Relaxed structures: Fm-3m Ni(111) on P63/mcm Ti5Si3(0001)

9 cells of Ni(111) on 1 of Ti5Si3(0001), with [1-10] along [11-20]; the film is strained by +1.1% and +1.1% in the plane and −1.2% along its normal. The learned potential PET-MAD placed the film on the substrate, for up to three pairs of terminations. DFT then relaxed up to 6 Å on each side of the interface, with the rest of the substrate held and the rest of the film rigid, and the same atoms of each slab alone.

The interface (Ni54Si15Ti25), relaxed in r2SCAN+rVV10:
94
Lattice="7.44 0 0 -3.72 6.4432 0 0 0 38.4" pbc="T T F"
Ti 3.717 2.154 7.638
Ti -0.004 4.294 7.638
Si 2.938 0.001 8.812
Si -1.47 2.546 8.818
Si 2.251 3.902 8.815
Ti 5.593 0.002 9.057
Ti 0.925 1.598 9.057
Ti -2.797 4.849 9.056
Ti 3.72 2.147 10.135
Ti -0.001 4.296 10.135
Ti -0.928 1.607 11.437
Ti 2.793 4.834 11.437
Ti -1.861 6.441 11.436
Si 1.461 2.529 11.476
Si -2.259 3.912 11.477
Si 0.801 6.442 11.478
Ti 3.72 2.148 12.714
Ti -0.001 4.295 12.713
Si 2.918 0 13.992
Ti 5.58 0 13.992
Ti 0.93 1.611 13.992
Si -1.459 2.527 13.992
Si 2.261 3.916 13.992
Ti -2.79 4.832 13.992
Ti 3.72 2.148 15.284
Ti 0.001 4.296 15.276
Ti 1.848 0.005 16.537
Si 4.489 0.003 16.506
Ti -0.924 1.6 16.537
Si 1.478 2.556 16.504
Si -2.245 3.887 16.505
Ti 2.799 4.842 16.537
Ti 0.002 4.296 17.94
Ti 3.721 2.15 17.992
Ti 0.92 1.604 18.868
Ti -2.791 4.851 18.868
Ti 1.879 6.441 18.867
Si -1.42 2.516 19.033
Si 2.257 3.96 19.034
Si -0.83 6.419 19.033
Ni 0.028 2.914 20.824
Ni -1.215 4.971 20.826
Ni 1.189 5.019 20.824
Ni 1.291 0.571 20.897
Ni 3.826 0.768 20.865
Ni 6.304 0.842 20.897
Ni 2.468 2.753 20.867
Ni 4.866 2.939 20.865
Ni 3.565 5.05 20.897
Ni -0.001 0.007 22.891
Ni 4.986 0.005 22.859
Ni 1.224 2.132 22.859
Ni -1.252 2.203 22.88
Ni 3.721 2.155 22.892
Ni -2.491 4.328 22.858
Ni 0 4.302 22.882
Ni 2.444 4.269 22.88
Ni -1.193 6.437 22.88
Ni -0.007 1.441 24.855
Ni 2.477 1.437 24.852
Ni 4.963 1.439 24.852
Ni -1.247 3.599 24.863
Ni 1.232 3.577 24.862
Ni 3.718 3.592 24.852
Ni -2.476 5.74 24.856
Ni 0.012 5.734 24.863
Ni 2.48 5.729 24.856
Ni 1.24 0.724 26.847
Ni 3.72 0.724 26.847
Ni 6.2 0.724 26.847
Ni 0 2.871 26.847
Ni 2.48 2.871 26.847
Ni 4.96 2.871 26.847
Ni -1.24 5.019 26.847
Ni 1.24 5.019 26.847
Ni 3.72 5.019 26.847
Ni 0 0.008 28.825
Ni 2.48 0.008 28.825
Ni 4.96 0.008 28.825
Ni -1.24 2.155 28.825
Ni 1.24 2.155 28.825
Ni 3.72 2.155 28.825
Ni -2.48 4.303 28.825
Ni 0 4.303 28.825
Ni 2.48 4.303 28.825
Ni 0 1.439 30.804
Ni 2.48 1.439 30.804
Ni 4.96 1.439 30.804
Ni -1.24 3.587 30.804
Ni 1.24 3.587 30.804
Ni 3.72 3.587 30.804
Ni -2.48 5.735 30.804
Ni 0 5.735 30.804
Ni 2.48 5.735 30.804

The strained slab of Fm-3m Ni(111) alone (Ni54), relaxed in r2SCAN+rVV10:
54
Lattice="7.44 0 0 -3.72 6.4432 0 0 0 23.04" pbc="T T F"
Ni 1.241 0.723 6.575
Ni 3.721 0.723 6.575
Ni 6.201 0.723 6.575
Ni 0.001 2.871 6.575
Ni 2.481 2.871 6.575
Ni 4.961 2.871 6.575
Ni -1.239 5.019 6.575
Ni 1.241 5.019 6.575
Ni 3.721 5.019 6.575
Ni 0 0.008 8.537
Ni 2.48 0.008 8.537
Ni 4.96 0.008 8.537
Ni -1.24 2.156 8.537
Ni 1.24 2.156 8.537
Ni 3.72 2.156 8.537
Ni -2.48 4.303 8.537
Ni 0 4.303 8.537
Ni 2.48 4.303 8.537
Ni 0.002 1.439 10.52
Ni 2.482 1.439 10.52
Ni 4.962 1.439 10.52
Ni -1.238 3.586 10.52
Ni 1.242 3.586 10.52
Ni 3.722 3.587 10.52
Ni -2.478 5.734 10.52
Ni 0.002 5.734 10.52
Ni 2.482 5.734 10.52
Ni 1.24 0.724 12.509
Ni 3.72 0.724 12.509
Ni 6.199 0.724 12.509
Ni 0 2.872 12.509
Ni 2.48 2.872 12.509
Ni 4.959 2.872 12.509
Ni -1.24 5.019 12.509
Ni 1.24 5.019 12.509
Ni 3.72 5.019 12.509
Ni 0 0.008 14.488
Ni 2.479 0.008 14.488
Ni 4.959 0.008 14.488
Ni -1.24 2.156 14.488
Ni 1.24 2.156 14.488
Ni 3.72 2.156 14.488
Ni -2.481 4.304 14.488
Ni 0 4.304 14.488
Ni 2.48 4.304 14.488
Ni 0 1.44 16.466
Ni 2.48 1.44 16.466
Ni 4.959 1.44 16.466
Ni -1.24 3.588 16.466
Ni 1.24 3.588 16.466
Ni 3.72 3.588 16.466
Ni -2.481 5.735 16.466
Ni 0 5.735 16.466
Ni 2.48 5.735 16.466

The interface (Ni54Si15Ti25), relaxed in r2SCAN+rVV10:
94
Lattice="7.44 0 0 -3.72 6.4432 0 0 0 38.4" pbc="T T F"
Ti 3.716 2.153 7.474
Si 2.938 0.02 8.627
Si 5.954 2.535 8.628
Si 2.268 3.892 8.632
Ti 5.614 0.019 8.859
Ti 0.928 1.572 8.859
Ti 4.617 4.86 8.861
Ti -0.003 4.296 9.804
Ti 3.721 2.148 9.957
Ti 1.859 0.005 11.221
Ti 6.507 1.605 11.221
Si 1.445 2.544 11.246
Si -2.24 3.919 11.246
Ti 2.797 4.831 11.222
Si 0.795 6.422 11.247
Ti 3.719 2.148 12.495
Ti -0.001 4.295 12.498
Si 2.918 0 13.771
Ti 5.58 0 13.771
Ti 0.93 1.611 13.771
Si -1.459 2.527 13.771
Si 2.261 3.916 13.771
Ti -2.79 4.832 13.771
Ti 3.719 2.148 15.039
Ti -0.001 4.295 15.059
Ti 1.855 0.006 16.333
Ti 6.506 1.604 16.334
Si 1.438 2.541 16.294
Si -2.24 3.924 16.293
Ti 2.795 4.833 16.334
Si 0.797 6.419 16.292
Ti 3.718 2.146 17.539
Ti -0.003 4.295 17.758
Ti 5.584 0.012 18.749
Ti 0.933 1.599 18.748
Ti 4.63 4.832 18.747
Si -1.438 2.552 18.946
Si 2.224 3.926 18.945
Si -0.799 6.407 18.947
Ti 3.714 2.147 19.965
Ni 0 2.865 20.784
Ni -1.256 4.995 20.777
Ni 1.211 5.018 20.775
Ni 1.288 0.641 20.917
Ni 6.216 0.806 20.922
Ni 3.609 4.994 20.915
Ni 3.711 0.418 21.247
Ni 2.208 3.001 21.242
Ni 5.199 3.019 21.249
Ni -0.016 4.293 22.929
Ni 3.704 2.146 23.015
Ni 3.704 6.44 22.985
Ni -1.216 2.125 23.1
Ni 1.178 2.095 23.064
Ni 2.458 4.338 23.096
Ni 4.92 4.36 23.068
Ni -1.294 6.416 23.099
Ni 1.291 6.428 23.067
Ni 2.466 1.432 25.031
Ni 4.938 1.433 25.031
Ni -1.253 3.593 25.022
Ni 1.207 3.574 25.022
Ni 3.702 3.574 25.03
Ni -0.006 5.714 25.022
Ni -0.018 1.42 25.053
Ni -2.505 5.732 25.053
Ni 2.472 5.73 25.052
Ni 1.224 0.714 27.025
Ni 3.704 0.714 27.025
Ni 6.184 0.714 27.025
Ni -0.016 2.862 27.025
Ni 2.464 2.862 27.025
Ni 4.944 2.862 27.025
Ni -1.256 5.009 27.025
Ni 1.224 5.009 27.025
Ni 3.704 5.009 27.025
Ni 1.224 2.146 29.003
Ni 3.704 2.146 29.003
Ni 6.184 2.146 29.003
Ni -0.016 4.293 29.003
Ni 2.464 4.293 29.003
Ni 4.944 4.293 29.003
Ni -1.256 6.441 29.003
Ni 1.224 6.441 29.003
Ni 3.704 6.441 29.003
Ni -0.016 1.43 30.982
Ni 2.464 1.43 30.982
Ni 4.944 1.43 30.982
Ni -1.256 3.577 30.982
Ni 1.224 3.577 30.982
Ni 3.704 3.577 30.982
Ni -2.496 5.725 30.982
Ni -0.016 5.725 30.982
Ni 2.464 5.725 30.982

The interface (Ni54Si15Ti25), relaxed in r2SCAN+rVV10:
94
Lattice="7.44 0 0 -3.72 6.4432 0 0 0 35.84" pbc="T T F"
Si 2.897 0.001 6.541
Si -1.446 2.507 6.543
Si 2.274 3.939 6.543
Ti 5.627 0.003 6.642
Ti 0.911 1.574 6.638
Ti -2.811 4.874 6.641
Ti 3.72 2.148 7.607
Ti -0.001 4.296 7.607
Si 4.505 0 9.025
Si 1.468 2.542 9.023
Si -2.252 3.9 9.025
Ti -0.922 1.597 9.062
Ti 2.799 4.844 9.063
Ti -1.875 6.442 9.06
Ti 3.72 2.148 10.295
Ti 0 4.295 10.295
Si 2.918 0 11.575
Ti 5.58 0 11.575
Ti 0.93 1.611 11.575
Si -1.459 2.527 11.575
Si 2.261 3.916 11.575
Ti -2.79 4.832 11.575
Ti 3.721 2.147 12.863
Ti 0 4.295 12.865
Ti 1.862 0.004 14.143
Ti 6.504 1.609 14.143
Si 1.452 2.532 14.136
Si -2.252 3.917 14.137
Ti 2.793 4.826 14.146
Si 0.801 6.433 14.137
Ti 3.719 2.146 15.426
Ti 0.001 4.295 15.483
Ti 0.928 1.648 16.657
Ti -2.756 4.811 16.656
Ti 1.829 6.42 16.659
Si 2.901 0.002 16.796
Si 5.985 2.507 16.791
Si 2.272 3.926 16.8
Ti 3.721 2.144 17.956
Ti -0.007 4.291 18.129
Ni 1.339 0.69 18.764
Ni 6.149 0.815 18.777
Ni 3.638 4.924 18.763
Ni 3.705 0.409 19.355
Ni 0.026 2.471 19.448
Ni 2.217 3.01 19.354
Ni 5.215 3.005 19.361
Ni -1.602 5.171 19.449
Ni 1.549 5.225 19.452
Ni 3.71 6.435 21.02
Ni 3.711 2.141 21.235
Ni -0.01 4.289 21.159
Ni 2.453 0.022 21.366
Ni 4.967 0.043 21.365
Ni 1.266 2.103 21.365
Ni 6.173 2.11 21.365
Ni 2.505 4.284 21.365
Ni 4.9 4.28 21.367
Ni -0.009 1.404 23.287
Ni 2.48 1.426 23.316
Ni 4.945 1.433 23.315
Ni -1.236 3.582 23.294
Ni 1.214 3.579 23.294
Ni 3.706 3.564 23.316
Ni -2.508 5.731 23.289
Ni -0.007 5.705 23.293
Ni 2.489 5.731 23.287
Ni 1.232 0.708 25.289
Ni 3.712 0.708 25.289
Ni 6.192 0.708 25.289
Ni -0.008 2.856 25.289
Ni 2.472 2.856 25.289
Ni 4.952 2.856 25.289
Ni -1.248 5.003 25.289
Ni 1.232 5.003 25.289
Ni 3.712 5.003 25.289
Ni 1.232 2.14 27.268
Ni 3.712 2.14 27.268
Ni 6.192 2.14 27.268
Ni -0.008 4.288 27.268
Ni 2.472 4.288 27.268
Ni 4.952 4.288 27.268
Ni -1.248 6.435 27.268
Ni 1.232 6.435 27.268
Ni 3.712 6.435 27.268
Ni -0.008 1.424 29.247
Ni 2.472 1.424 29.247
Ni 4.952 1.424 29.247
Ni -1.248 3.572 29.247
Ni 1.232 3.572 29.247
Ni 3.712 3.572 29.247
Ni -2.488 5.719 29.247
Ni -0.008 5.719 29.247
Ni 2.472 5.719 29.247
